Relaxed surfaces of Sc5Ir19P12 (P-62m)

Miller indices refer to the conventional cell with roughly a = 12.6 Å, c = 3.9 Å. A slab's termination, or an adsorbate's site, needn't be the most stable one. Unless it was free, the lattice is the bulk crystal's, which may come from another functional.

A (22-41) slab with N added as an adsorbate (57 Ir, 1 N, 36 P and 15 Sc atoms), relaxed in RPBE with the first 57 atoms held:
109
Lattice="14.9199 0 0 -1.2312 14.869 0 0 0 21.383" pbc="T T F"
P 1.937 2.104 6.194
P 13.509 11.709 6.341
P 10.554 14.429 6.341
P 8.496 9.229 6.442
P 11.445 6.491 6.625
P 5.525 11.942 6.625
Ir 6.859 7.45 6.682
Ir 4.279 2.603 6.867
Ir 2.241 4.479 6.867
Ir 9.598 4.732 6.891
Ir 4.935 5.361 6.919
Ir 3.924 9.956 6.891
Sc 13.525 14.691 6.903
Ir 2.88 0.172 6.983
Ir -0.066 2.884 6.983
P 7.394 5.272 7.037
P 4.644 7.804 7.037
Ir 12.351 1.677 7.129
Sc 11.532 9.43 7.052
Sc 8.446 12.271 7.052
Ir 0.652 12.448 7.129
Ir 11.519 12.512 7.107
Ir 9.843 0.431 7.192
Ir 13.756 7.118 7.168
Ir -0.383 9.845 7.192
Ir 5.959 14.296 7.168
P 5.205 0.522 7.298
P 0.091 5.23 7.298
Sc 7.348 2.409 7.422
Sc 1.794 7.521 7.422
Ir 12.408 4.605 7.547
Ir 3.565 12.745 7.547
P 10.308 2.752 7.604
Ir 9.514 7.405 7.562
Ir 6.594 10.093 7.562
P 1.892 10.5 7.604
P 3.976 4.319 8.668
P 13.969 1.829 8.813
Ir 9.029 9.808 8.815
P 0.67 14.072 8.813
P 13.513 8.958 8.959
P 10.662 11.581 8.96
P 7.812 14.206 8.959
Sc 2.008 2.181 9.14
Ir 11.763 6.978 9.102
Ir 5.983 12.299 9.102
Ir 6.517 4.858 9.177
Ir 4.303 6.895 9.177
Sc 13.621 11.875 9.34
Sc 10.711 14.554 9.34
Ir 5.099 2.452 9.43
Ir 2.023 5.284 9.43
Ir 7.025 7.63 9.354
Ir 9.29 1.906 9.541
Ir 14.413 4.1 9.502
Ir 1.133 9.416 9.541
Ir 2.897 14.702 9.502
Sc 9.428 4.955 9.617
Sc 4.16 9.805 9.617
Ir 11.91 2.768 9.666
Ir 1.776 12.098 9.666
Ir 0.062 0.067 9.812
Ir 7.066 0.237 9.784
Ir -0.347 7.061 9.784
P 9.785 7.884 9.91
P 7.05 10.402 9.91
Ir 11.556 9.614 9.969
Ir 8.627 12.31 9.969
P 7.387 2.981 10.213
P 12.422 5.128 10.238
P 2.362 7.608 10.213
P 4.086 12.803 10.238
P 6.129 6.658 11.258
Ir 11.004 11.953 11.301
P 4.035 1.401 11.396
P 1.063 4.137 11.396
Ir 13.926 9.256 11.435
Ir 8.075 14.643 11.435
Sc 4.039 4.387 11.473
Ir 9.078 9.861 11.496
Ir 8.617 7.126 11.646
Ir 6.391 9.176 11.646
P 11.127 1.799 11.686
Sc 13.917 2.107 11.699
P 0.875 11.238 11.686
Sc 0.952 14.043 11.699
Ir 1.924 2.09 11.833
Ir 7.239 4.708 11.837
Ir 4.095 7.603 11.837
Ir 6.185 2.153 11.933
Ir 1.635 6.342 11.933
Ir 11.294 4.201 11.983
Ir 13.914 5.259 11.978
Sc 11.622 7.326 12.002
Ir 3.255 11.602 11.983
Sc 6.342 12.186 12.002
P 13.01 14.132 11.983
Ir 4.093 14.301 11.978
Ir 9 2.557 12.148
Ir 1.806 9.18 12.148
Ir 13.677 11.963 12.091
Ir 10.793 14.617 12.091
N 0.504 0.548 12.17
P 11.999 10.165 12.417
P 9.141 12.797 12.417
P 7.402 0.302 12.597
P -0.31 7.402 12.597
P 9.4 5.225 12.657
P 4.432 9.799 12.657

A (22-41) slab with N added as an adsorbate (57 Ir, 1 N, 36 P and 15 Sc atoms), relaxed in RPBE with the first 60 atoms held:
109
Lattice="14.9199 0 0 -1.2312 14.869 0 0 0 21.383" pbc="T T F"
P 9.413 5.222 6.221
P 4.427 9.812 6.221
P 7.403 0.292 6.255
P -0.32 7.402 6.255
P 11.993 10.171 6.444
P 9.146 12.791 6.444
Ir 9.029 2.582 6.744
Ir 1.828 9.211 6.744
Ir 13.713 11.919 6.737
Ir 10.747 14.65 6.737
Ir 11.318 4.217 6.906
Ir 13.907 5.269 6.899
Sc 11.627 7.339 6.866
Ir 3.268 11.628 6.906
Sc 6.355 12.193 6.866
Ir 4.104 14.294 6.899
Ir 6.233 2.148 6.972
Ir 1.626 6.389 6.972
Ir 2.042 2.218 7.052
Ir 7.253 4.703 7.073
Ir 4.089 7.616 7.073
P 11.167 1.834 7.191
Ir 8.629 7.129 7.232
Ir 6.393 9.188 7.232
P 0.906 11.28 7.191
P 12.855 13.963 7.24
Sc 13.975 2.084 7.288
Sc 0.923 14.1 7.288
Sc 4.145 4.502 7.432
Ir 13.92 9.25 7.395
Ir 9.099 9.884 7.371
Ir 8.07 14.636 7.395
P 4.079 1.358 7.49
P 1.017 4.177 7.49
P 6.149 6.679 7.612
Ir 11.042 11.994 7.568
P 7.412 2.969 8.733
P 12.428 5.148 8.668
P 2.347 7.632 8.733
P 4.105 12.81 8.668
Ir 11.559 9.63 8.895
Ir 8.643 12.314 8.895
Ir 7.1 0.151 9.033
Ir -0.435 7.088 9.033
P 9.807 7.88 8.96
P 7.044 10.424 8.96
Ir 0 0 9.199
Ir 11.951 2.787 9.248
Sc 9.536 4.956 9.199
Sc 4.152 9.913 9.199
Ir 1.791 12.14 9.248
Ir 9.29 1.906 9.342
Ir 1.133 9.416 9.342
Ir 14.413 4.1 9.381
Ir 2.897 14.702 9.381
Ir 5.099 2.452 9.453
Ir 2.023 5.284 9.453
Ir 7.025 7.63 9.529
Sc 13.621 11.875 9.543
Sc 10.711 14.554 9.543
Ir 6.547 4.88 9.717
Ir 4.323 6.905 9.736
Ir 5.98 12.288 9.742
Sc 1.992 2.146 9.768
Ir 11.767 6.984 9.75
P 13.504 8.892 9.904
P 10.678 11.606 9.927
P 7.762 14.194 9.908
P 13.954 1.838 10.093
Ir 9.065 9.835 10.112
P 0.682 14.047 10.108
P 3.936 4.246 10.336
Ir 6.556 10.012 11.233
P 10.304 2.76 11.269
Ir 12.375 4.596 11.313
Ir 9.531 7.406 11.319
P 1.879 10.488 11.281
Sc 1.78 7.556 11.433
Ir 3.653 12.744 11.35
Sc 7.286 2.344 11.473
P 0.19 5.219 11.521
Ir 9.873 0.438 11.65
P 5.22 0.359 11.719
Ir 13.784 7.067 11.706
Ir -0.389 9.808 11.671
Ir 6.035 14.287 11.724
Ir 12.345 1.68 11.759
Sc 11.561 9.413 11.818
Ir 0.648 12.422 11.774
Ir 11.565 12.53 11.774
Ir 2.86 0.196 11.922
Ir -0.113 2.91 11.917
P 7.41 5.251 11.862
P 4.636 7.736 11.905
Ir 2.299 4.278 12.005
Ir 9.605 4.733 12.002
Ir 5.005 5.314 11.991
Ir 3.892 9.902 12.041
Sc 8.296 12.255 12.006
Sc 13.507 14.705 11.981
Ir 4.468 2.49 12.062
Ir 6.871 7.429 12.204
P 11.461 6.487 12.257
P 5.464 11.722 12.304
P 8.481 9.216 12.438
P 10.555 14.426 12.538
P 13.518 11.664 12.561
P 1.865 2.069 12.736
N 6.557 12.728 13.076

A (22-41) slab (57 Ir, 36 P and 15 Sc atoms), relaxed in RPBE with the first 57 atoms held:
108
Lattice="14.9199 0 0 -1.2312 14.869 0 0 0 21.383" pbc="T T F"
P 1.937 2.104 6.194
P 13.509 11.709 6.341
P 10.554 14.429 6.341
P 8.496 9.229 6.442
P 11.445 6.491 6.625
P 5.525 11.942 6.625
Ir 6.859 7.45 6.682
Ir 4.279 2.603 6.867
Ir 2.241 4.479 6.867
Ir 9.598 4.732 6.891
Ir 4.935 5.361 6.919
Ir 3.924 9.956 6.891
Sc 13.525 14.691 6.903
Ir 2.88 0.172 6.983
Ir -0.066 2.884 6.983
P 7.394 5.272 7.037
P 4.644 7.804 7.037
Ir 12.351 1.677 7.129
Sc 11.532 9.43 7.052
Sc 8.446 12.271 7.052
Ir 0.652 12.448 7.129
Ir 11.519 12.512 7.107
Ir 9.843 0.431 7.192
Ir 13.756 7.118 7.168
Ir -0.383 9.845 7.192
Ir 5.959 14.296 7.168
P 5.205 0.522 7.298
P 0.091 5.23 7.298
Sc 7.348 2.409 7.422
Sc 1.794 7.521 7.422
Ir 12.408 4.605 7.547
Ir 3.565 12.745 7.547
P 10.308 2.752 7.604
Ir 9.514 7.405 7.562
Ir 6.594 10.093 7.562
P 1.892 10.5 7.604
P 3.976 4.319 8.668
P 13.969 1.829 8.813
Ir 9.029 9.808 8.815
P 0.67 14.072 8.813
P 13.513 8.958 8.959
P 10.662 11.581 8.96
P 7.812 14.206 8.959
Sc 2.008 2.181 9.14
Ir 11.763 6.978 9.102
Ir 5.983 12.299 9.102
Ir 6.517 4.858 9.177
Ir 4.303 6.895 9.177
Sc 13.621 11.875 9.34
Sc 10.711 14.554 9.34
Ir 5.099 2.452 9.43
Ir 2.023 5.284 9.43
Ir 7.025 7.63 9.354
Ir 9.29 1.906 9.541
Ir 14.413 4.1 9.502
Ir 1.133 9.416 9.541
Ir 2.897 14.702 9.502
Sc 9.418 4.95 9.618
Sc 4.156 9.794 9.618
Ir 11.911 2.752 9.673
Ir 1.76 12.097 9.673
Ir 7.055 0.251 9.763
Ir -0.332 7.052 9.763
Ir 0.103 0.112 9.875
P 9.785 7.885 9.908
P 7.051 10.402 9.908
Ir 11.56 9.625 9.975
Ir 8.638 12.314 9.975
P 7.374 2.966 10.221
P 12.416 5.128 10.233
P 2.348 7.593 10.221
P 4.086 12.797 10.233
P 6.133 6.662 11.258
Ir 11.049 12.001 11.292
P 4.015 1.367 11.407
P 1.031 4.114 11.407
Sc 4.085 4.438 11.45
Ir 13.913 9.199 11.454
Ir 9.103 9.887 11.517
Ir 8.019 14.625 11.454
Sc 13.878 2.106 11.648
Ir 8.615 7.142 11.649
Ir 6.406 9.175 11.649
Sc 0.954 14.004 11.648
P 11.116 1.814 11.717
Ir 1.86 2.02 11.723
P 0.89 11.227 11.717
P 12.803 13.907 11.668
Ir 7.241 4.71 11.837
Ir 4.097 7.605 11.837
Ir 6.164 2.148 11.945
Ir 1.632 6.32 11.945
Ir 11.275 4.201 11.975
Ir 13.906 5.256 11.973
Sc 11.602 7.307 12.008
Ir 3.256 11.583 11.975
Sc 6.325 12.165 12.008
Ir 4.09 14.293 11.973
Ir 8.977 2.55 12.146
Ir 1.8 9.157 12.146
Ir 13.696 11.872 12.157
Ir 10.702 14.629 12.157
P 11.975 10.137 12.41
P 9.114 12.771 12.41
P 7.375 0.294 12.631
P -0.315 7.374 12.631
P 9.398 5.245 12.659
P 4.451 9.799 12.659

A (22-41) slab (95 Ir, 60 P and 25 Sc atoms), relaxed in r2SCAN with the first 55 atoms held:
180
Lattice="14.7603 0 0 -1.2323 14.7088 0 0 0 26.1962" pbc="T T F"
Ir 7.022 0.15 11.06
Ir -0.437 7.01 11.06
P 9.697 7.797 11.128
P 6.96 10.314 11.128
Ir 11.426 9.522 11.199
Ir 8.535 12.181 11.199
P 7.325 2.938 11.357
P 12.291 5.088 11.422
P 2.316 7.545 11.357
P 4.044 12.673 11.422
P 5.98 6.501 12.333
P 3.929 1.442 12.476
P 1.109 4.036 12.476
Ir 10.979 11.938 12.467
P 10.998 1.572 12.618
P 0.649 11.091 12.618
P 12.588 13.687 12.618
Sc 4.027 4.379 12.811
Ir 8.491 7.04 12.83
Ir 6.307 9.049 12.83
Ir 13.687 9.126 12.76
Ir 7.952 14.401 12.76
Sc 13.878 1.911 12.989
Ir 8.993 9.777 13.009
Sc 0.746 13.989 12.989
Ir 7.096 4.654 13.082
Ir 4.046 7.459 13.082
Ir 6.122 2.068 13.161
Ir 11.233 4.113 13.2
Ir 1.55 6.274 13.161
Ir 3.16 11.538 13.2
Ir 2.049 2.228 13.337
Ir 13.866 4.989 13.288
Sc 11.479 7.131 13.337
Sc 6.148 12.034 13.337
Ir 3.814 14.234 13.288
Ir 9.071 2.378 13.501
Ir 1.612 9.238 13.501
P 11.746 10.025 13.569
Ir 13.475 11.75 13.64
P 9.009 12.542 13.569
Ir 10.584 14.409 13.64
P 9.375 5.166 13.799
P 4.366 9.773 13.799
P 7.325 0.192 13.864
P -0.42 7.316 13.864
P 8.029 8.73 14.774
P 5.979 3.67 14.917
P 3.159 6.264 14.917
Ir 13.029 14.166 14.908
P 1.109 1.206 15.059
P 13.048 3.801 15.06
P 2.698 13.319 15.06
Ir 11.233 1.92 15.201
Ir 0.976 11.355 15.201
P 1.894 2.059 7.404
P 13.363 11.61 7.616
P 10.454 14.286 7.616
P 8.417 9.151 7.699
P 11.312 6.434 7.865
Ir 6.799 7.392 7.916
P 5.467 11.81 7.865
Ir 4.231 2.538 8.141
Ir 2.176 4.429 8.141
Ir 9.49 4.708 8.087
Ir 3.899 9.85 8.087
Sc 13.364 14.531 8.135
Ir 2.845 0.161 8.203
Ir -0.077 2.848 8.203
P 7.293 5.217 8.247
Ir 4.916 5.345 8.185
P 4.59 7.703 8.247
Sc 11.364 9.38 8.235
Sc 8.398 12.108 8.235
Ir 11.377 12.369 8.312
Ir 9.746 0.415 8.441
Ir 12.196 1.691 8.378
Ir 13.582 7.053 8.404
Ir -0.4 9.747 8.441
Ir 0.667 12.295 8.378
Ir 5.894 14.123 8.404
P 5.14 0.461 8.485
P 0.03 5.161 8.485
Sc 7.254 2.344 8.621
Sc 1.73 7.424 8.621
P 10.146 2.714 8.769
Ir 12.262 4.57 8.795
Ir 9.428 7.358 8.79
Ir 6.546 10.009 8.79
P 1.858 10.337 8.769
Ir 3.53 12.601 8.795
P 3.871 4.208 9.791
P 13.828 1.845 10.047
P 0.684 13.934 10.047
P 13.301 8.764 10.12
Ir 8.913 9.691 10.1
P 10.523 11.442 10.122
P 7.623 13.986 10.12
Sc 1.974 2.146 10.238
Ir 6.476 4.841 10.424
Ir 4.283 6.858 10.424
Ir 11.628 6.906 10.371
Ir 5.911 12.164 10.371
Sc 13.496 11.774 10.478
Sc 10.606 14.432 10.478
Ir 6.973 7.582 10.567
Ir 9.212 1.901 10.743
Ir 5.031 2.466 10.717
Ir 14.251 4.165 10.655
Sc 9.38 4.898 10.725
Ir 2.037 5.219 10.717
Ir 1.125 9.338 10.743
Sc 4.098 9.756 10.725
Ir 2.961 14.549 10.655
Ir 0.042 0.046 10.944
Ir 11.839 2.753 10.881
Ir 1.755 12.027 10.881
Sc 6.103 6.636 15.244
Ir 10.476 9.247 15.236
Ir 8.34 11.211 15.236
Ir 11.003 11.964 15.356
Sc 4.036 1.615 15.542
Sc 1.273 4.157 15.542
Ir 9.055 6.861 15.544
Ir 6.081 9.596 15.544
Ir 8.215 4.245 15.56
Ir 13.265 6.371 15.577
Ir 3.545 8.541 15.56
Ir 5.241 13.75 15.577
Ir 7.083 1.721 15.739
Ir 1.124 7.202 15.739
Ir 11.081 4.736 15.813
Sc 13.443 9.38 15.842
Ir 3.794 11.437 15.813
Sc 8.225 14.179 15.842
Ir 4.225 4.593 15.964
P 12.35 0.081 16.085
Ir 13.859 1.922 16.065
P -0.95 12.313 16.085
Ir 0.758 13.971 16.065
P 11.391 7.4 16.287
P 6.423 11.969 16.287
P 9.404 2.398 16.365
P 1.604 9.571 16.365
Ir 1.474 1.603 17.405
P 10.199 11.089 17.363
Ir 13.254 4.234 17.479
P 8.043 5.813 17.52
P 5.122 8.501 17.52
Ir 3.113 13.561 17.479
Sc 8.134 8.844 17.601
Ir 13.077 14.218 17.592
P 3.226 3.507 17.725
Ir 12.589 11.523 17.73
Ir 10.432 13.507 17.73
P 6.224 0.886 17.812
Sc 6.26 3.604 17.774
P 0.363 6.276 17.812
Ir 5.89 6.405 17.759
Sc 3.069 6.539 17.774
Ir 11.252 9.115 17.876
Ir 8.144 11.973 17.876
Ir 9.358 3.915 18.034
Ir 10.182 6.597 17.995
Ir 3.12 9.652 18.034
Ir 5.724 10.697 17.995
Ir 8.542 1.195 18.052
Sc 11.558 1.802 18.112
Ir 0.478 8.612 18.052
Sc 0.831 11.668 18.112
Ir 4.11 1.489 18.217
Ir 1.141 4.22 18.217
Ir 12.98 6.974 18.168
Ir 5.866 13.517 18.168
P 14.304 2.383 18.451
P 1.181 14.453 18.451
P 11.403 4.769 18.649
P 3.8 11.761 18.649
P 13.375 9.633 18.714
P 8.483 14.133 18.714

A (21-30) slab (57 Ir, 36 P and 15 Sc atoms), relaxed in r2SCAN with the first 39 atoms held:
108
Lattice="3.889 0 0 0 33.1903 0 0 0 27.1386" pbc="T T F"
Sc 0 4.741 11.476
Sc 1.944 10.158 11.576
P 0 16.036 11.556
Ir 0 1.106 11.746
Ir 1.944 26.419 11.866
Sc 1.944 23.283 12.01
P 0 12.272 12.28
Ir 0 18.179 12.299
P 1.944 28.706 12.344
Ir 1.944 6.834 12.491
Ir 1.944 2.816 12.781
P 0 25.38 12.765
Sc 0 30.82 12.845
P 0 8.508 13.005
Ir 1.944 20.318 13.04
Ir 0 14.449 13.199
Ir 1.944 16.428 13.263
Ir 1.944 33.092 13.341
Ir 0 27.659 13.39
P 0 21.617 13.489
P 1.944 4.935 13.64
Ir 1.944 12.531 13.629
Ir 0 10.592 13.941
P 0 1.534 13.973
Ir 0 23.707 14.214
P 1.944 18.372 14.333
Ir 0 3.751 14.527
Ir 0 6.793 14.49
Ir 1.944 29.253 14.564
Ir 1.944 8.777 14.735
P 1.944 14.624 14.668
Ir 0 19.733 14.915
Sc 1.944 25.827 14.948
P 1.944 31.443 14.926
Ir 0 32.872 15.31
P 1.944 10.974 15.371
Sc 0 16.595 15.582
Sc 1.944 22.011 15.682
P 0 27.89 15.662
P 0 4.333 7.704
Ir 0 21.911 7.86
P 0 29.075 7.921
Ir 1.944 14.452 7.993
P 0 0.3 8.147
Sc 1.944 31.095 8.052
P 1.944 16.868 8.22
Sc 1.944 11.477 8.324
P 0 13.552 8.468
Ir 1.944 28.372 8.735
Sc 0 19.056 8.781
Ir 0 6.341 8.897
Ir 1.944 4.439 9.037
Ir 1.944 23.761 9.037
Ir 1.944 8.538 9.054
P 0 9.71 9.144
Ir 0 2.514 9.223
Ir 0 15.937 9.238
Ir 1.944 20.926 9.266
P 1.944 26.119 9.351
Ir 1.944 0.603 9.455
P 0 22.903 9.829
Ir 0 31.976 9.965
P 1.944 6.492 10.146
Ir 0 11.89 10.056
Ir 0 25.253 10.35
P 1.944 2.703 10.529
Ir 1.944 17.283 10.554
Ir 0 28.16 10.721
Ir 1.944 30.153 10.687
Sc 1.944 14.045 10.762
Ir 0 8.095 10.901
P 1.944 19.463 10.899
Ir 0 21.085 11.23
P 1.944 32.318 11.263
Ir 0 12.736 15.758
Ir 1.944 5.072 15.976
Sc 1.944 1.813 16.209
Ir 0 30.118 16.291
P 0 24.158 16.417
P 1.944 7.401 16.484
Ir 1.944 18.571 16.521
P 0 4.116 16.835
Ir 1.944 14.425 16.863
Sc 0 9.56 17.117
P 0 20.385 17.141
Ir 1.944 32.239 17.09
Ir 0 26.37 17.336
Ir 1.944 28.389 17.26
Ir 0 6.451 17.371
Ir 1.944 11.744 17.424
Ir 1.944 24.443 17.701
P 0 0.157 17.781
P 0 13.465 17.976
Ir 0 22.528 18.076
Ir 0 2.451 18.231
Ir 0 15.802 18.195
P 1.944 17.025 18.299
Ir 1.944 20.604 18.346
Ir 0 18.485 18.378
Ir 1.944 8.01 18.626
Sc 1.944 4.374 18.718
Ir 0 31.199 18.748
P 1.944 26.563 18.757
P 1.944 30.098 19.128
P 1.944 10.206 19.185
Ir 0 11.436 19.222
Sc 0 28.381 19.333
P 1.944 22.706 19.358

A (22-41) slab (95 Ir, 60 P and 25 Sc atoms), relaxed in r2SCAN with the first 61 atoms held:
180
Lattice="14.7603 0 0 -1.2323 14.7088 0 0 0 27.1064" pbc="T T F"
Ir 4.894 5.321 11.477
Sc 11.408 9.533 11.458
Sc 8.547 12.164 11.458
Ir 2.997 0.198 11.551
Ir 12.212 1.817 11.63
Ir -0.053 3.003 11.551
Ir 0.791 12.321 11.63
Ir 13.822 7.081 11.669
Ir 5.903 14.365 11.669
Ir 9.767 0.533 11.757
Sc 7.38 2.675 11.806
Sc 2.049 7.578 11.806
Ir -0.285 9.777 11.757
Ir 11.479 12.481 11.806
Ir 12.274 4.782 11.97
P 7.647 5.569 12.038
P 4.911 8.085 12.038
Ir 3.74 12.63 11.97
Ir 9.376 7.294 12.109
Ir 6.486 9.953 12.109
P 5.276 0.71 12.268
P 10.242 2.86 12.333
P 0.267 5.317 12.268
P 1.995 10.445 12.333
P 3.93 4.273 13.243
P 13.82 1.808 13.386
Ir 8.93 9.709 13.377
P 0.648 13.923 13.386
P 13.36 8.863 13.529
P 10.539 11.458 13.528
P 7.717 14.053 13.529
Sc 1.978 2.151 13.721
Ir 6.442 4.812 13.74
Ir 4.257 6.821 13.74
Ir 11.638 6.898 13.67
Ir 5.903 12.173 13.67
Ir 6.943 7.549 13.919
Sc 13.457 11.761 13.9
Sc 10.597 14.392 13.9
Ir 5.046 2.426 13.992
Ir 1.996 5.231 13.992
Ir 9.184 1.884 14.11
Ir 14.261 4.045 14.072
Ir 1.111 9.309 14.11
Ir 2.841 14.549 14.072
Ir 0 0 14.247
Ir 11.816 2.761 14.198
Sc 9.429 4.903 14.247
Sc 4.099 9.806 14.247
Ir 1.765 12.006 14.198
Ir 7.022 0.15 14.411
Ir -0.437 7.01 14.411
P 9.697 7.797 14.479
P 6.96 10.314 14.479
Ir 11.426 9.522 14.551
Ir 8.535 12.181 14.551
P 7.325 2.938 14.709
P 2.316 7.545 14.709
P 12.291 5.088 14.774
P 4.044 12.673 14.774
P 5.98 6.501 15.684
P 12.824 5.834 7.616
P 13.308 14.507 8.287
P 6.38 6.913 8.625
P 11.322 9.368 8.557
P 8.405 12.035 8.55
P 9.263 4.171 8.806
Ir 4.768 5.15 8.829
P 3.415 9.572 8.799
Ir 2.364 0.259 8.979
Ir 0.211 1.993 9.03
Sc 11.309 12.278 9.023
Ir 12.588 0.622 9.108
Ir 7.456 2.471 9.054
Ir 2.892 3.072 9.084
Ir 1.876 7.654 9.08
Sc 6.364 9.859 9.147
Ir -0.444 12.662 9.104
P 5.266 2.979 9.176
Ir 11.638 4.739 9.226
P 2.58 5.495 9.188
Sc 9.337 7.127 9.191
Ir 9.33 10.108 9.225
Ir 12.355 7.418 9.252
Ir 13.363 10.054 9.27
Ir 3.876 11.869 9.315
Ir 8.91 14.155 9.284
Sc -0.184 5.23 9.448
P 1.878 12.878 9.36
Ir 6.471 12.881 9.366
Sc 5.184 0.124 9.5
P 12.894 2.879 9.585
P 8.109 0.483 9.736
Ir 10.236 2.336 9.729
Ir 7.382 5.121 9.723
Ir 4.512 7.774 9.712
P -0.169 8.133 9.735
Ir 1.474 10.432 9.691
P 1.83 1.965 10.695
P 13.372 11.677 10.937
P 10.526 14.29 10.945
Ir 6.86 7.457 11.029
P 8.467 9.203 11.037
P 5.578 11.761 11.046
P 11.306 6.605 11.083
Sc 13.432 14.587 11.154
Ir 4.42 2.6 11.338
Ir 2.225 4.605 11.332
Ir 9.612 4.688 11.264
Ir 3.861 9.938 11.29
P 1.126 4.049 15.848
Ir 11.02 11.937 15.795
P 3.95 1.42 15.857
P 10.929 1.604 16.002
P 0.742 11.101 16.011
P 12.606 13.72 16.015
Ir 8.445 6.897 16.144
Ir 7.946 14.462 16.074
Sc 4.054 4.417 16.157
Ir 6.4 8.957 16.176
Ir 13.544 9.086 16.212
Ir 4.037 7.384 16.445
Ir 9.29 9.465 16.368
Sc 14.017 1.923 16.464
Ir 6.156 2.005 16.452
Ir 11.228 4.174 16.469
Ir 6.934 4.608 16.452
Ir 1.49 6.329 16.468
Ir 3.19 11.46 16.486
Sc 0.763 14.061 16.482
Ir 13.848 4.98 16.643
Ir 3.834 14.148 16.641
Sc 6.221 11.966 16.72
Ir 9.007 2.605 16.773
Ir 1.637 9.169 16.761
Ir 2.197 2.37 16.884
Sc 11.332 7.102 16.886
Ir 13.55 11.783 16.858
P 9.063 12.599 16.896
P 11.564 9.976 17.042
Ir 10.555 14.414 16.993
P 4.468 9.741 17.192
P 7.327 0.155 17.258
P 9.301 5.061 17.251
P -0.402 7.345 17.323
Ir 11.337 2.142 18.244
P 8.135 8.851 18.301
Ir 12.907 14.1 18.337
P 3.108 6.268 18.425
P 5.973 3.561 18.471
Sc 6.147 6.509 18.523
Ir 0.97 11.297 18.452
P 12.971 3.992 18.605
Ir 8.648 11.232 18.565
P 1.267 1.318 18.694
Sc 4.298 1.326 18.704
Ir 3.815 4.156 18.683
Sc 1.008 4.333 18.688
Ir 11.566 11.546 18.676
Ir 6.155 9.941 18.76
P 2.982 13.355 18.781
Ir 8.049 4.336 18.914
Ir 8.952 6.841 18.867
Ir 3.782 8.453 18.895
Ir 10.57 9.031 18.864
Sc 8.286 14.493 18.897
Ir 7.148 1.603 18.953
Ir 10.905 4.93 19.022
Ir 13.306 6.342 19.016
Ir 1.153 7.445 18.975
Sc 13.461 9.466 19.044
Ir 5.32 13.588 18.952
Ir 13.939 2.029 19.149
Ir 3.713 11.235 19.11
Ir 0.839 13.967 19.116
P 12.23 0.331 19.335
P -0.944 12.239 19.327
P 1.881 9.555 19.604
P 6.759 12.002 19.576
P 11.321 7.137 19.79
